Relaxed structures from a DFT study of the reaction SiH3CH3(g) → SiH2CH3* + H* (dissociative adsorption) at the two atoms of one dimer (bare Si and bare Si) on clean Si(001)-2×1, strained by −3.0% in its plane

They can include metastable forms and reference structures, such as a clean host or a free molecule. Learned potentials proposed many of the starting structures, and made any amorphous part.

A slab (CH38Si113), relaxed in r2SCAN+rVV10 with the first 64 atoms held:
152
Lattice="14.9135 0 0 0 14.9135 0 0 0 27.5" pbc="T T F"
H 1.864 0.753 6
H 5.593 0.753 6
H 9.321 0.753 6
H 13.049 0.753 6
H 1.864 2.975 6
H 5.593 2.975 6
H 9.321 2.975 6
H 13.049 2.975 6
H 1.864 4.482 6
H 5.593 4.482 6
H 9.321 4.482 6
H 13.049 4.482 6
H 1.864 6.704 6
H 5.593 6.704 6
H 9.321 6.704 6
H 13.049 6.704 6
H 1.864 8.21 6
H 5.593 8.21 6
H 9.321 8.21 6
H 13.049 8.21 6
H 1.864 10.432 6
H 5.593 10.432 6
H 9.321 10.432 6
H 13.049 10.432 6
H 1.864 11.938 6
H 5.593 11.938 6
H 9.321 11.938 6
H 13.049 11.938 6
H 1.864 14.16 6
H 5.593 14.16 6
H 9.321 14.16 6
H 13.049 14.16 6
Si 1.864 1.864 6.993
Si 5.593 1.864 6.993
Si 9.321 1.864 6.993
Si 13.049 1.864 6.993
Si 1.864 5.593 6.993
Si 5.593 5.593 6.993
Si 9.321 5.593 6.993
Si 13.049 5.593 6.993
Si 1.864 9.321 6.993
Si 5.593 9.321 6.993
Si 9.321 9.321 6.993
Si 13.049 9.321 6.993
Si 1.864 13.049 6.993
Si 5.593 13.049 6.993
Si 9.321 13.049 6.993
Si 13.049 13.049 6.993
Si 0 1.864 8.38
Si 3.728 1.864 8.38
Si 7.457 1.864 8.38
Si 11.185 1.864 8.38
Si 0 5.593 8.38
Si 3.728 5.593 8.38
Si 7.457 5.593 8.38
Si 11.185 5.593 8.38
Si 0 9.321 8.38
Si 3.728 9.321 8.38
Si 7.457 9.321 8.38
Si 11.185 9.321 8.38
Si 0 13.049 8.38
Si 3.728 13.049 8.38
Si 7.457 13.049 8.38
Si 11.185 13.049 8.38
Si 3.748 0 9.765
Si 7.398 0 9.771
Si 11.203 0 9.766
Si 14.851 0 9.77
Si 3.791 3.728 9.768
Si 7.442 3.728 9.764
Si 11.245 3.729 9.773
Si 14.892 3.729 9.768
Si 3.746 7.457 9.764
Si 7.395 7.457 9.767
Si 11.204 7.456 9.765
Si 14.85 7.457 9.771
Si 3.79 11.186 9.768
Si 7.44 11.187 9.763
Si 11.244 11.185 9.772
Si 14.892 11.185 9.768
Si 1.842 -0.001 11.063
Si 9.3 -0.001 11.069
Si 1.887 3.728 11.063
Si 9.342 3.733 11.071
Si 1.841 7.456 11.063
Si 9.298 7.456 11.059
Si 1.886 11.185 11.062
Si 9.34 11.185 11.069
Si 5.563 0 11.245
Si 13.018 -0.001 11.248
Si 5.626 3.725 11.24
Si 5.562 7.457 11.241
Si 13.019 7.456 11.249
Si 5.625 11.189 11.24
Si 13.077 3.731 11.252
Si 13.076 11.181 11.252
Si 1.866 1.864 12.425
Si 9.323 1.865 12.428
Si 1.87 5.592 12.426
Si 9.323 5.598 12.429
Si 1.868 9.321 12.426
Si 9.319 9.318 12.42
Si 1.866 13.049 12.426
Si 9.325 13.048 12.435
Si 5.596 1.863 12.675
Si 13.048 1.863 12.679
Si 5.605 5.589 12.664
Si 13.043 5.596 12.687
Si 5.603 9.325 12.664
Si 13.042 9.316 12.686
Si 5.597 13.05 12.675
Si 13.047 13.048 12.68
Si 0.09 1.743 13.976
Si 7.547 1.746 13.978
Si 3.644 1.982 13.975
Si 11.096 1.979 13.982
Si 3.657 5.465 13.965
Si 11.078 5.491 13.976
Si 0.093 5.709 13.976
Si 7.545 5.726 13.974
Si 0.091 9.205 13.975
Si 7.546 9.191 13.97
Si 11.07 9.421 13.963
Si 3.655 9.451 13.966
Si 3.644 12.933 13.976
Si 11.1 12.926 13.991
Si 0.09 13.168 13.977
Si 7.545 13.168 13.984
Si 2.742 0 14.722
Si 0.994 3.725 14.717
Si 8.436 3.738 14.712
Si 2.785 7.457 14.702
Si 0.993 11.187 14.719
Si 8.438 11.177 14.713
Si 10.196 14.91 14.728
Si 10.258 7.459 14.902
Si 0.539 -0.001 15.515
Si 7.992 0.002 15.517
Si 3.197 3.729 15.51
Si 10.636 3.734 15.501
Si 0.589 7.459 15.493
Si 7.952 7.46 15.537
Si 3.197 11.186 15.511
Si 10.639 11.166 15.504
H 10.866 7.433 16.555
H 12.888 8.719 16.813
H 13.217 5.634 16.912
Si 12.057 7.719 17.513
C 12.867 6.089 17.84
H 12.174 5.399 18.324
H 13.734 6.237 18.489
H 11.365 8.304 18.683

A slab (CH38Si113), relaxed in r2SCAN+rVV10 with the first 64 atoms held:
152
Lattice="14.9135 0 0 0 14.9135 0 0 0 27.5" pbc="T T F"
H 1.864 0.753 6
H 5.593 0.753 6
H 9.321 0.753 6
H 13.049 0.753 6
H 1.864 2.975 6
H 5.593 2.975 6
H 9.321 2.975 6
H 13.049 2.975 6
H 1.864 4.482 6
H 5.593 4.482 6
H 9.321 4.482 6
H 13.049 4.482 6
H 1.864 6.704 6
H 5.593 6.704 6
H 9.321 6.704 6
H 13.049 6.704 6
H 1.864 8.21 6
H 5.593 8.21 6
H 9.321 8.21 6
H 13.049 8.21 6
H 1.864 10.432 6
H 5.593 10.432 6
H 9.321 10.432 6
H 13.049 10.432 6
H 1.864 11.938 6
H 5.593 11.938 6
H 9.321 11.938 6
H 13.049 11.938 6
H 1.864 14.16 6
H 5.593 14.16 6
H 9.321 14.16 6
H 13.049 14.16 6
Si 1.864 1.864 6.993
Si 5.593 1.864 6.993
Si 9.321 1.864 6.993
Si 13.049 1.864 6.993
Si 1.864 5.593 6.993
Si 5.593 5.593 6.993
Si 9.321 5.593 6.993
Si 13.049 5.593 6.993
Si 1.864 9.321 6.993
Si 5.593 9.321 6.993
Si 9.321 9.321 6.993
Si 13.049 9.321 6.993
Si 1.864 13.049 6.993
Si 5.593 13.049 6.993
Si 9.321 13.049 6.993
Si 13.049 13.049 6.993
Si 0 1.864 8.38
Si 3.728 1.864 8.38
Si 7.457 1.864 8.38
Si 11.185 1.864 8.38
Si 0 5.593 8.38
Si 3.728 5.593 8.38
Si 7.457 5.593 8.38
Si 11.185 5.593 8.38
Si 0 9.321 8.38
Si 3.728 9.321 8.38
Si 7.457 9.321 8.38
Si 11.185 9.321 8.38
Si 0 13.049 8.38
Si 3.728 13.049 8.38
Si 7.457 13.049 8.38
Si 11.185 13.049 8.38
Si 3.748 0 9.767
Si 7.398 0 9.771
Si 11.203 0 9.766
Si 14.85 0 9.769
Si 3.789 3.728 9.769
Si 7.441 3.726 9.761
Si 11.245 3.729 9.773
Si 14.891 3.73 9.769
Si 3.748 7.457 9.764
Si 7.394 7.457 9.764
Si 11.205 7.457 9.765
Si 14.85 7.457 9.77
Si 3.789 11.185 9.769
Si 7.44 11.189 9.761
Si 11.246 11.184 9.773
Si 14.891 11.184 9.769
Si 1.84 0 11.063
Si 9.301 0 11.069
Si 1.886 3.73 11.066
Si 9.339 3.73 11.066
Si 1.842 7.456 11.061
Si 9.297 7.457 11.055
Si 1.886 11.184 11.065
Si 9.339 11.186 11.065
Si 5.565 0 11.246
Si 13.018 0 11.247
Si 5.627 3.722 11.237
Si 5.564 7.456 11.241
Si 13.02 7.457 11.249
Si 5.627 11.191 11.237
Si 13.077 3.735 11.255
Si 13.077 11.179 11.254
Si 1.865 1.864 12.427
Si 9.325 1.866 12.431
Si 1.868 5.597 12.431
Si 9.317 5.595 12.417
Si 1.869 9.317 12.429
Si 9.316 9.32 12.413
Si 1.865 13.049 12.428
Si 9.325 13.048 12.432
Si 5.599 1.864 12.676
Si 13.047 1.865 12.679
Si 5.612 5.584 12.659
Si 13.042 5.601 12.691
Si 5.612 9.328 12.659
Si 13.042 9.313 12.69
Si 5.599 13.049 12.675
Si 13.047 13.049 12.678
Si 0.087 1.744 13.978
Si 7.549 1.749 13.982
Si 3.645 1.981 13.974
Si 11.099 1.986 13.986
Si 3.667 5.458 13.959
Si 11.063 5.499 13.959
Si 0.093 5.713 13.983
Si 7.549 5.724 13.971
Si 0.095 9.199 13.981
Si 7.55 9.188 13.97
Si 11.062 9.415 13.955
Si 3.666 9.456 13.958
Si 3.646 12.933 13.975
Si 11.1 12.929 13.987
Si 0.086 13.167 13.979
Si 7.549 13.163 13.982
Si 2.74 0 14.72
Si 10.197 0 14.727
Si 0.994 3.726 14.717
Si 8.447 3.738 14.713
Si 2.816 7.457 14.691
Si 0.994 11.185 14.717
Si 8.448 11.173 14.713
Si 10.253 7.458 14.922
Si 0.538 -0.001 15.515
Si 7.994 -0.001 15.515
Si 3.198 3.728 15.507
Si 10.65 3.749 15.499
Si 0.625 7.457 15.499
Si 7.941 7.456 15.543
Si 3.198 11.185 15.508
Si 10.651 11.163 15.499
H 12.896 8.696 16.285
H 12.888 6.204 16.352
H 10.865 7.461 16.545
Si 12.403 7.468 16.935
C 12.389 7.525 18.786
H 13.42 7.548 19.147
H 11.879 8.42 19.141
H 11.896 6.646 19.201

A slab (CH38Si113), relaxed in r2SCAN+rVV10 with the first 64 atoms held:
152
Lattice="14.9135 0 0 0 14.9135 0 0 0 27.5" pbc="T T F"
H 1.864 0.753 6
H 5.593 0.753 6
H 9.321 0.753 6
H 13.049 0.753 6
H 1.864 2.975 6
H 5.593 2.975 6
H 9.321 2.975 6
H 13.049 2.975 6
H 1.864 4.482 6
H 5.593 4.482 6
H 9.321 4.482 6
H 13.049 4.482 6
H 1.864 6.704 6
H 5.593 6.704 6
H 9.321 6.704 6
H 13.049 6.704 6
H 1.864 8.21 6
H 5.593 8.21 6
H 9.321 8.21 6
H 13.049 8.21 6
H 1.864 10.432 6
H 5.593 10.432 6
H 9.321 10.432 6
H 13.049 10.432 6
H 1.864 11.938 6
H 5.593 11.938 6
H 9.321 11.938 6
H 13.049 11.938 6
H 1.864 14.16 6
H 5.593 14.16 6
H 9.321 14.16 6
H 13.049 14.16 6
Si 1.864 1.864 6.993
Si 5.593 1.864 6.993
Si 9.321 1.864 6.993
Si 13.049 1.864 6.993
Si 1.864 5.593 6.993
Si 5.593 5.593 6.993
Si 9.321 5.593 6.993
Si 13.049 5.593 6.993
Si 1.864 9.321 6.993
Si 5.593 9.321 6.993
Si 9.321 9.321 6.993
Si 13.049 9.321 6.993
Si 1.864 13.049 6.993
Si 5.593 13.049 6.993
Si 9.321 13.049 6.993
Si 13.049 13.049 6.993
Si 0 1.864 8.38
Si 3.728 1.864 8.38
Si 7.457 1.864 8.38
Si 11.185 1.864 8.38
Si 0 5.593 8.38
Si 3.728 5.593 8.38
Si 7.457 5.593 8.38
Si 11.185 5.593 8.38
Si 0 9.321 8.38
Si 3.728 9.321 8.38
Si 7.457 9.321 8.38
Si 11.185 9.321 8.38
Si 0 13.049 8.38
Si 3.728 13.049 8.38
Si 7.457 13.049 8.38
Si 11.185 13.049 8.38
Si 3.751 -0.001 9.766
Si 7.397 0 9.77
Si 11.204 0 9.765
Si 14.853 0.001 9.768
Si 3.792 3.728 9.769
Si 7.437 3.727 9.765
Si 11.244 3.728 9.771
Si 14.893 3.729 9.766
Si 3.748 7.457 9.766
Si 7.393 7.457 9.767
Si 11.203 7.457 9.765
Si 14.85 7.457 9.769
Si 3.791 11.185 9.771
Si 7.436 11.186 9.765
Si 11.244 11.185 9.771
Si 14.895 11.185 9.766
Si 9.3 0.001 11.066
Si 1.887 3.729 11.062
Si 9.339 3.731 11.066
Si 1.841 7.458 11.062
Si 9.296 7.458 11.059
Si 1.887 11.184 11.065
Si 9.338 11.185 11.064
Si 1.844 14.912 11.061
Si 13.021 0.002 11.243
Si 5.624 3.729 11.246
Si 13.077 3.73 11.247
Si 5.563 7.459 11.247
Si 13.019 7.455 11.245
Si 5.624 11.183 11.249
Si 13.079 11.183 11.245
Si 5.565 14.911 11.248
Si 1.871 1.863 12.422
Si 9.324 1.866 12.429
Si 1.867 5.593 12.425
Si 9.319 5.595 12.421
Si 1.864 9.32 12.429
Si 9.32 9.321 12.42
Si 1.866 13.05 12.427
Si 9.323 13.049 12.427
Si 5.597 1.863 12.676
Si 13.052 1.864 12.675
Si 5.599 5.594 12.674
Si 13.045 5.593 12.678
Si 5.602 9.321 12.683
Si 13.046 9.318 12.675
Si 5.599 13.047 12.681
Si 13.053 13.051 12.669
Si 0.094 1.74 13.971
Si 7.548 1.744 13.98
Si 3.645 1.983 13.976
Si 11.102 1.984 13.98
Si 3.645 5.478 13.974
Si 11.078 5.486 13.957
Si 0.088 5.708 13.971
Si 7.55 5.721 13.976
Si 0.083 9.198 13.977
Si 7.557 9.193 13.983
Si 3.643 9.441 13.978
Si 11.081 9.428 13.953
Si 3.643 12.932 13.978
Si 11.105 12.937 13.971
Si 0.087 13.167 13.976
Si 7.552 13.16 13.985
Si 2.739 0.001 14.719
Si 10.2 0.001 14.722
Si 0.993 3.725 14.713
Si 8.444 3.733 14.711
Si 2.741 7.459 14.723
Si 0.98 11.182 14.721
Si 8.468 11.177 14.719
Si 10.292 7.459 14.896
Si 0.536 -0.001 15.514
Si 3.194 3.731 15.509
Si 10.647 3.74 15.497
Si 0.534 7.451 15.512
Si 7.986 7.453 15.533
Si 3.183 11.186 15.511
Si 10.678 11.18 15.494
Si 7.998 14.912 15.515
H 11.231 7.392 16.379
Si 10.942 7.696 17.885
H 10.093 8.903 17.901
H 9.216 5.973 18.209
H 12.315 7.991 18.356
H 10.834 5.321 18.522
C 10.189 6.191 18.65
H 10.05 6.367 19.72
